Relaxed structures from a DFT study of these cases:
- tetrakis(dimethylamido)hafnium adsorbed on a full inhibitor layer of thiophene (bound by thiophene → C4H3S* + ½ H2; 4.7 per nm²) on bare Cu(111)
- the reaction Hf(NMe2)4 → C8H23HfN4* + H* (by C-H scission; Hf(NMe2)4 = tetrakis(dimethylamido)hafnium) at a full inhibitor layer of thiophene (bound by thiophene → C4H3S* + ½ H2; 4.7 per nm²) on bare Cu(111)
- tetrakis(dimethylamido)hafnium adsorbed on a full inhibitor layer of thiophene (bound by thiophene → C4H3S* + ½ H2; 4.7 per nm²), less one molecule per cell, on bare Cu(111)
- the reaction Hf(NMe2)4 → C8H23HfN4* + H* (by C-H scission; Hf(NMe2)4 = tetrakis(dimethylamido)hafnium) at a full inhibitor layer of thiophene (bound by thiophene → C4H3S* + ½ H2; 4.7 per nm²), less one molecule per cell, on bare Cu(111)
- the reaction Hf(NMe2)4 → Hf(NMe2)3* + NMe2* (Hf(NMe2)4 = tetrakis(dimethylamido)hafnium) at a full inhibitor layer of thiophene (bound by thiophene → C4H3S* + ½ H2; 4.7 per nm²), less one molecule per cell, on bare Cu(111)

They can include metastable forms and reference structures, such as a clean host or a free molecule. Learned potentials proposed many of the starting structures, and made any amorphous part.

A slab (C32Cu108H42HfN4S6), relaxed in r2SCAN+rVV10 with the first 54 atoms held:
193
Lattice="13.0813 0 0 -6.5407 11.3288 0 0 0 30" pbc="T T F"
Cu 2.907 0 6
Cu 7.267 0 6
Cu 11.628 0 6
Cu 0.727 1.259 6
Cu 5.087 1.259 6
Cu 9.448 1.259 6
Cu -1.454 2.518 6
Cu 2.907 2.518 6
Cu 7.267 2.518 6
Cu 0.727 3.776 6
Cu 5.087 3.776 6
Cu 9.448 3.776 6
Cu -1.454 5.035 6
Cu 2.907 5.035 6
Cu 7.267 5.035 6
Cu -3.634 6.294 6
Cu 0.727 6.294 6
Cu 5.087 6.294 6
Cu -1.454 7.553 6
Cu 2.907 7.553 6
Cu 7.267 7.553 6
Cu -3.634 8.811 6
Cu 0.727 8.811 6
Cu 5.087 8.811 6
Cu -5.814 10.07 6
Cu -1.453 10.07 6
Cu 2.907 10.07 6
Cu 1.454 0 8.056
Cu 5.814 0 8.056
Cu 10.174 0 8.056
Cu -0.727 1.259 8.056
Cu 3.634 1.259 8.056
Cu 7.994 1.259 8.056
Cu 1.454 2.518 8.056
Cu 5.814 2.518 8.056
Cu 10.174 2.518 8.056
Cu -0.727 3.776 8.056
Cu 3.634 3.776 8.056
Cu 7.994 3.776 8.056
Cu -2.907 5.035 8.056
Cu 1.454 5.035 8.056
Cu 5.814 5.035 8.056
Cu -0.727 6.294 8.056
Cu 3.634 6.294 8.056
Cu 7.994 6.294 8.056
Cu -2.907 7.553 8.056
Cu 1.454 7.553 8.056
Cu 5.814 7.553 8.056
Cu -5.087 8.811 8.056
Cu -0.727 8.811 8.056
Cu 3.634 8.811 8.056
Cu -2.907 10.07 8.056
Cu 1.454 10.07 8.056
Cu 5.814 10.07 8.056
Cu 4.372 0.015 10.115
Cu 6.535 1.247 10.104
Cu 10.912 1.218 10.127
Cu 2.147 1.253 10.086
Cu -0.008 2.473 10.097
Cu 4.353 2.5 10.061
Cu 8.739 2.478 10.142
Cu 2.164 3.78 10.081
Cu 6.519 3.776 10.096
Cu 10.884 3.759 10.106
Cu -0.017 5.035 10.09
Cu 4.347 5.011 10.126
Cu 8.714 4.999 10.106
Cu -2.196 6.28 10.077
Cu 2.173 6.29 10.075
Cu 6.547 6.297 10.094
Cu 0.002 7.524 10.095
Cu 4.345 7.537 10.099
Cu -2.183 8.804 10.091
Cu 2.189 8.816 10.115
Cu 6.536 8.777 10.088
Cu -4.349 10.045 10.089
Cu -0.035 10.066 10.12
Cu -6.527 11.321 10.119
Cu 2.168 11.314 10.092
Cu -4.369 7.57 10.157
Cu 4.372 10.096 10.153
Cu 2.865 0.023 12.033
Cu 2.864 2.531 12.03
Cu 0.674 3.745 12.039
Cu 7.314 9.973 12.05
Cu 7.274 2.529 12.082
Cu 11.596 2.522 12.09
Cu -1.467 5.016 12.126
Cu 7.258 5.023 12.115
Cu 5.071 6.257 12.101
Cu 9.451 6.263 12.079
Cu -1.454 7.491 12.073
Cu 0.69 8.804 12.071
Cu 5.069 8.787 12.088
Cu 0.679 11.317 12.137
Cu 9.518 1.165 12.196
Cu 5.07 1.314 12.19
Cu 5.037 3.741 12.17
Cu 9.425 3.741 12.237
Cu 2.879 5.044 12.151
Cu 0.719 6.264 12.192
Cu 2.892 7.537 12.153
Cu 2.876 10.04 12.19
Cu -1.509 10.113 12.21
Cu 7.278 7.513 12.254
Cu -3.566 8.814 12.281
Cu 5.293 11.326 12.256
H 1.557 0.831 13.627
H 0.403 2.159 13.756
C 9.058 0.156 13.908
C 4.933 2.714 13.899
C 1.767 6.125 13.864
C -2.32 9.46 13.935
N 12.654 0.251 14.093
C 6.911 7.234 14.127
C 0.662 1.186 14.195
Cu 10.868 1.05 14.351
H 3.455 1.197 14.383
H -5.706 9.9 14.406
S 7.514 0.788 14.458
H -3.022 6.204 14.498
S 2.12 4.598 14.642
H 1.749 8.162 14.619
S -1.115 8.394 14.615
S 9.513 3.826 14.735
S 5.282 6.998 14.679
H 3.77 9.867 14.716
C 4.171 1.917 14.751
C -2.603 5.246 14.757
C 1.919 7.115 14.835
H 5.699 9.635 14.815
C 6.485 10.385 14.836
S 5.936 3.715 14.905
C 2.922 10.525 14.87
H -3.882 10.64 14.877
C -3.064 9.949 15.007
H 0.98 1.342 15.24
C -1.325 4.974 15.176
C 7.735 7.209 15.238
H 8.793 7.422 15.187
C 10.818 2.786 15.286
H -0.546 5.72 15.257
C -1.143 3.607 15.457
H -0.189 3.219 15.785
C 2.009 10.343 15.949
H 6.723 10.625 15.887
C 0.891 11.12 15.853
C 4.402 2.108 16.133
C 2.284 6.653 16.119
C 2.446 5.291 16.174
C -1.64 8.585 16.236
C 5.72 6.817 16.334
C -2.694 9.463 16.282
C 5.338 3.082 16.376
C 7.072 6.975 16.471
H 0.034 11.161 16.509
H 4.633 9.483 16.634
H 2.171 9.636 16.752
H 3.889 1.554 16.911
H 2.752 4.678 17.009
H 2.432 7.302 16.974
H 4.978 6.63 17.094
H -1.15 8.075 17.052
H -3.196 9.747 17.2
Hf 10.745 1.566 17.302
H 5.673 3.466 17.328
H 7.582 6.936 17.428
H 9.63 4.357 17.541
H 7.903 4.056 17.594
C 4.672 9.645 17.707
H 1.345 2.065 17.818
H 0.229 4.281 18.01
H 5.674 9.342 18.046
N 9.103 2.398 18.122
C 8.852 3.826 18.096
N 4.382 11.012 18.052
H 0.397 0.604 18.156
N -0.71 2.393 18.192
H 3.958 8.952 18.181
C 0.517 1.657 18.422
H 7.092 1.83 18.385
H -1.484 4.337 18.431
C -0.561 3.777 18.588
H 8.279 0.613 18.859
C 8.075 1.685 18.853
H 8.813 4.246 19.112
H 0.831 1.712 19.476
C 4.367 11.162 19.504
H -0.296 3.858 19.653
H 10.717 0.871 19.803
H 8.005 2.031 19.895
H 3.581 10.542 19.958
H 5.329 10.869 19.95

A slab (C32Cu108H42HfN4S6), relaxed in r2SCAN+rVV10 with the first 54 atoms held:
193
Lattice="13.0813 0 0 -6.5407 11.3288 0 0 0 30" pbc="T T F"
Cu 2.907 0 6
Cu 7.267 0 6
Cu 11.628 0 6
Cu 0.727 1.259 6
Cu 5.087 1.259 6
Cu 9.448 1.259 6
Cu -1.454 2.518 6
Cu 2.907 2.518 6
Cu 7.267 2.518 6
Cu 0.727 3.776 6
Cu 5.087 3.776 6
Cu 9.448 3.776 6
Cu -1.454 5.035 6
Cu 2.907 5.035 6
Cu 7.267 5.035 6
Cu -3.634 6.294 6
Cu 0.727 6.294 6
Cu 5.087 6.294 6
Cu -1.454 7.553 6
Cu 2.907 7.553 6
Cu 7.267 7.553 6
Cu -3.634 8.811 6
Cu 0.727 8.811 6
Cu 5.087 8.811 6
Cu -5.814 10.07 6
Cu -1.453 10.07 6
Cu 2.907 10.07 6
Cu 1.454 0 8.056
Cu 5.814 0 8.056
Cu 10.174 0 8.056
Cu -0.727 1.259 8.056
Cu 3.634 1.259 8.056
Cu 7.994 1.259 8.056
Cu 1.454 2.518 8.056
Cu 5.814 2.518 8.056
Cu 10.174 2.518 8.056
Cu -0.727 3.776 8.056
Cu 3.634 3.776 8.056
Cu 7.994 3.776 8.056
Cu -2.907 5.035 8.056
Cu 1.454 5.035 8.056
Cu 5.814 5.035 8.056
Cu -0.727 6.294 8.056
Cu 3.634 6.294 8.056
Cu 7.994 6.294 8.056
Cu -2.907 7.553 8.056
Cu 1.454 7.553 8.056
Cu 5.814 7.553 8.056
Cu -5.087 8.811 8.056
Cu -0.727 8.811 8.056
Cu 3.634 8.811 8.056
Cu -2.907 10.07 8.056
Cu 1.454 10.07 8.056
Cu 5.814 10.07 8.056
Cu 0.009 0.011 10.106
Cu 8.721 0.007 10.088
Cu 2.156 1.246 10.141
Cu 10.895 1.242 10.129
Cu 6.507 1.252 10.142
Cu -0.002 2.481 10.106
Cu 4.351 2.49 10.089
Cu 8.721 2.488 10.125
Cu 2.191 3.72 10.115
Cu 6.55 3.746 10.088
Cu 10.9 3.767 10.075
Cu 0.006 5.038 10.108
Cu 4.373 5.042 10.092
Cu 8.719 5.028 10.092
Cu -2.19 6.287 10.088
Cu 2.169 6.278 10.085
Cu 6.542 6.289 10.081
Cu -0.014 7.53 10.088
Cu 4.327 7.523 10.136
Cu -2.205 8.8 10.107
Cu 2.186 8.789 10.087
Cu 6.532 8.781 10.086
Cu -4.36 10.044 10.099
Cu -0.008 10.06 10.078
Cu 4.38 10.1 10.11
Cu -2.187 11.324 10.107
Cu 8.693 7.554 10.156
Cu 7.25 10.003 12.045
Cu -1.48 2.591 12.081
Cu 0.738 3.773 12.064
Cu 5.118 3.781 12.057
Cu 9.455 3.781 12.127
Cu -1.448 5.034 12.133
Cu 2.938 4.983 12.069
Cu 7.289 4.986 12.084
Cu 9.465 6.261 12.12
Cu -1.466 7.525 12.106
Cu 0.704 8.82 12.055
Cu 5.034 8.824 12.08
Cu 2.9 10.035 12.075
Cu -1.427 10.063 12.117
Cu -3.644 11.253 12.072
Cu 0.723 11.297 12.099
Cu 11.716 0.036 12.197
Cu 9.464 1.223 12.221
Cu 2.967 2.475 12.223
Cu 7.253 2.49 12.175
Cu 0.711 6.304 12.194
Cu 5.112 6.258 12.193
Cu 2.87 7.508 12.248
Cu 7.203 7.519 12.247
Cu 5.046 1.234 12.271
Cu -3.658 8.767 12.275
H 0.654 2.045 13.527
H 1.464 0.481 13.674
C 6.32 6.665 13.868
C 1.664 6.755 13.88
N 12.461 0.425 13.973
C 4.094 1.847 13.964
C 8.943 0.899 14.142
C 0.638 1.1 14.091
C -3.331 8.764 14.18
Cu 10.839 1.52 14.281
H 7.971 5.327 14.328
H 6.713 9.868 14.503
S 7.618 1.947 14.592
H 1.193 8.746 14.586
S 4.702 3.291 14.734
S 2.184 5.314 14.705
C 7.102 5.86 14.701
S -1.701 9.056 14.703
H 2.918 10.197 14.746
H 3.169 0.054 14.8
C 1.527 7.751 14.845
C 5.958 10.591 14.846
S 5.055 7.332 14.866
H 4.998 10.08 14.852
C 2.24 11.036 14.861
C 3.565 1.046 14.98
H 0.897 1.307 15.142
H -0.345 5.984 15.271
H 7.899 8.477 15.273
C -4.124 8.695 15.314
H 0.126 3.423 15.356
C -0.87 3.838 15.442
C -1.104 5.229 15.412
C 11.078 3.024 15.592
C -2.429 5.541 15.57
H -2.895 6.517 15.559
C 6.903 0.818 15.665
S 9.72 4.125 15.707
C 1.12 11.01 15.726
H 6.216 10.888 15.872
C 6.702 5.804 16.05
H 5.986 1.04 16.187
C 1.841 7.36 16.165
C 3.597 1.608 16.275
C 4.191 2.849 16.305
C 2.223 6.042 16.251
C 5.586 6.565 16.297
C -2.093 9.117 16.377
H 0.873 10.175 16.371
C -3.437 8.899 16.539
H 7.214 5.224 16.807
H 1.779 8.015 17.027
H 2.507 5.482 17.129
H -1.344 9.281 17.137
H 3.519 10.485 17.136
H 3.22 1.099 17.155
H 4.374 3.491 17.155
H 5.054 6.693 17.228
H 5.039 9.59 17.171
H -3.922 8.869 17.509
Hf 10.83 2.02 17.666
H 0.523 2.814 17.701
C 4.416 10.297 17.735
N 11.667 0.203 18.018
H 7.211 3.078 17.992
H 0.376 4.521 18.115
H -6.034 10.651 18.071
H 8.656 4.064 18.276
H 7.323 0.654 18.543
N 8.963 1.983 18.45
C 0.189 3.503 18.486
C 8.128 3.163 18.594
H 4.109 9.793 18.665
C 6.376 11.256 18.699
N -1.213 3.305 18.804
H 2.351 11.259 18.928
C 8.292 0.834 19.029
H 0.352 0.851 18.959
H 0.826 3.331 19.366
H -1.546 5.252 19.545
H 7.829 3.3 19.644
H 6.205 10.695 19.63
C -1.659 4.201 19.847
H 8.1 0.993 20.1
H 10.373 4.023 20.083
H -1.078 4.059 20.769

A slab (C32Cu108H42HfN4S6), relaxed in r2SCAN+rVV10 with the first 54 atoms held:
193
Lattice="13.0813 0 0 -6.5407 11.3288 0 0 0 30" pbc="T T F"
Cu 2.907 0 6
Cu 7.267 0 6
Cu 11.628 0 6
Cu 0.727 1.259 6
Cu 5.087 1.259 6
Cu 9.448 1.259 6
Cu -1.454 2.518 6
Cu 2.907 2.518 6
Cu 7.267 2.518 6
Cu 0.727 3.776 6
Cu 5.087 3.776 6
Cu 9.448 3.776 6
Cu -1.454 5.035 6
Cu 2.907 5.035 6
Cu 7.267 5.035 6
Cu -3.634 6.294 6
Cu 0.727 6.294 6
Cu 5.087 6.294 6
Cu -1.454 7.553 6
Cu 2.907 7.553 6
Cu 7.267 7.553 6
Cu -3.634 8.811 6
Cu 0.727 8.811 6
Cu 5.087 8.811 6
Cu -5.814 10.07 6
Cu -1.453 10.07 6
Cu 2.907 10.07 6
Cu 1.454 0 8.056
Cu 5.814 0 8.056
Cu 10.174 0 8.056
Cu -0.727 1.259 8.056
Cu 3.634 1.259 8.056
Cu 7.994 1.259 8.056
Cu 1.454 2.518 8.056
Cu 5.814 2.518 8.056
Cu 10.174 2.518 8.056
Cu -0.727 3.776 8.056
Cu 3.634 3.776 8.056
Cu 7.994 3.776 8.056
Cu -2.907 5.035 8.056
Cu 1.454 5.035 8.056
Cu 5.814 5.035 8.056
Cu -0.727 6.294 8.056
Cu 3.634 6.294 8.056
Cu 7.994 6.294 8.056
Cu -2.907 7.553 8.056
Cu 1.454 7.553 8.056
Cu 5.814 7.553 8.056
Cu -5.087 8.811 8.056
Cu -0.727 8.811 8.056
Cu 3.634 8.811 8.056
Cu -2.907 10.07 8.056
Cu 1.454 10.07 8.056
Cu 5.814 10.07 8.056
Cu 6.511 1.241 10.093
Cu 2.182 1.259 10.093
Cu 10.89 1.274 10.148
Cu -0.027 2.505 10.092
Cu 4.355 2.509 10.089
Cu 8.733 2.473 10.11
Cu 2.191 3.758 10.091
Cu 6.516 3.759 10.077
Cu 10.904 3.769 10.092
Cu 0 5.039 10.136
Cu 4.381 5.047 10.149
Cu 8.719 5.019 10.065
Cu -2.169 6.269 10.127
Cu 2.176 6.286 10.084
Cu 6.533 6.301 10.079
Cu -0.01 7.528 10.118
Cu 8.693 7.558 10.133
Cu -2.192 8.781 10.075
Cu 2.201 8.806 10.118
Cu 6.534 8.796 10.096
Cu -4.363 10.04 10.093
Cu -0.015 10.049 10.101
Cu 4.337 10.066 10.094
Cu -2.183 11.306 10.112
Cu 2.17 11.315 10.099
Cu 6.531 11.318 10.072
Cu 4.336 7.53 10.153
Cu 7.263 4.995 12.041
Cu 7.193 0.006 12.103
Cu 11.671 0.007 12.09
Cu 0.725 1.24 12.11
Cu 7.272 2.499 12.067
Cu 0.773 3.73 12.073
Cu 9.402 3.757 12.09
Cu 2.923 4.988 12.089
Cu 9.419 6.249 12.068
Cu 0.712 8.818 12.073
Cu 5.063 8.853 12.095
Cu -1.475 10.002 12.144
Cu 7.249 10.074 12.113
Cu -3.687 11.304 12.075
Cu 5.036 1.218 12.178
Cu 9.428 1.2 12.241
Cu -1.439 2.526 12.25
Cu 2.914 2.494 12.186
Cu 5.09 3.761 12.165
Cu -1.458 4.997 12.216
Cu 0.753 6.275 12.213
Cu -1.458 7.526 12.172
Cu 2.884 7.54 12.229
Cu 7.243 7.554 12.218
Cu -3.658 8.817 12.194
Cu 2.902 10.067 12.217
Cu 5.144 6.292 12.256
C 4.488 2.107 13.847
C -2.561 8.802 13.84
C -1.629 3.668 13.884
C 1.934 6.837 13.858
C 6.282 6.909 13.889
C 2.681 11.052 13.903
H 7.749 5.391 14.443
H -2.083 10.814 14.546
H 2.578 1.341 14.554
S 5.707 3.098 14.62
H 0.32 4.344 14.597
S 2.848 5.571 14.645
H 0.437 8.238 14.618
S 1.091 11.098 14.637
H 11.187 0.217 14.674
S 9.898 3.559 14.679
S -2.597 7.259 14.66
H -5.496 10.423 14.704
H -0.059 1.177 14.804
C 3.454 1.942 14.771
C -0.732 4.196 14.816
C 7.049 6.149 14.779
C 1.11 7.413 14.829
S 5.338 8.019 14.849
C -2.161 9.758 14.779
C 10.121 0.19 14.858
C -5.318 10.468 15.796
C 0.048 1.21 15.904
H -4.333 10.932 15.941
C 3.649 2.586 16.015
C 8.181 0.462 16.107
C 9.543 0.605 16.081
H 0.931 1.837 16.102
C 4.834 3.273 16.084
C -1.289 4.503 16.077
C 6.862 6.45 16.141
C 1.221 6.845 16.115
C -1.901 9.252 16.071
H -5.254 9.435 16.145
C 10.451 4.223 16.156
C 2.122 5.812 16.174
C -2.103 7.898 16.169
H -0.821 1.736 16.302
C 5.941 7.451 16.342
H 3.502 9.277 16.541
N -6.37 11.207 16.463
H 2.943 2.533 16.835
H 7.496 0.69 16.91
H 10.113 0.992 16.919
H 5.229 3.855 16.904
H -0.711 4.908 16.898
H 7.386 5.952 16.949
H -1.597 9.872 16.907
H 9.79 4.34 17.003
H 2.415 5.222 17.03
H 0.665 7.203 16.972
H -1.995 7.263 17.035
H 5.597 7.867 17.281
H 3.32 7.905 17.646
C 3.322 9.003 17.582
H 2.304 9.341 17.832
H 8.047 8.578 18.105
Hf 5.962 10.773 18.316
N 4.303 9.588 18.463
H -0.397 3.091 18.614
H 0.812 1.816 18.816
H 10.282 2.532 19.112
C -4.803 8.912 19.122
H -3.735 9.185 19.133
N 11.912 1.191 19.153
C -0.135 2.205 19.211
N -5.647 10.018 19.521
H 9.897 0.87 19.598
C 10.65 1.657 19.672
H 8.157 8.044 19.79
C 4.043 9.203 19.841
H 4.095 8.112 19.981
H 0.056 2.537 20.243
H 3.044 9.529 20.167
H 4.772 9.653 20.526
H 10.728 1.961 20.727
C -5.37 10.431 20.878
H -4.32 10.74 21.004
H -6.003 11.274 21.162
H -5.552 9.616 21.599
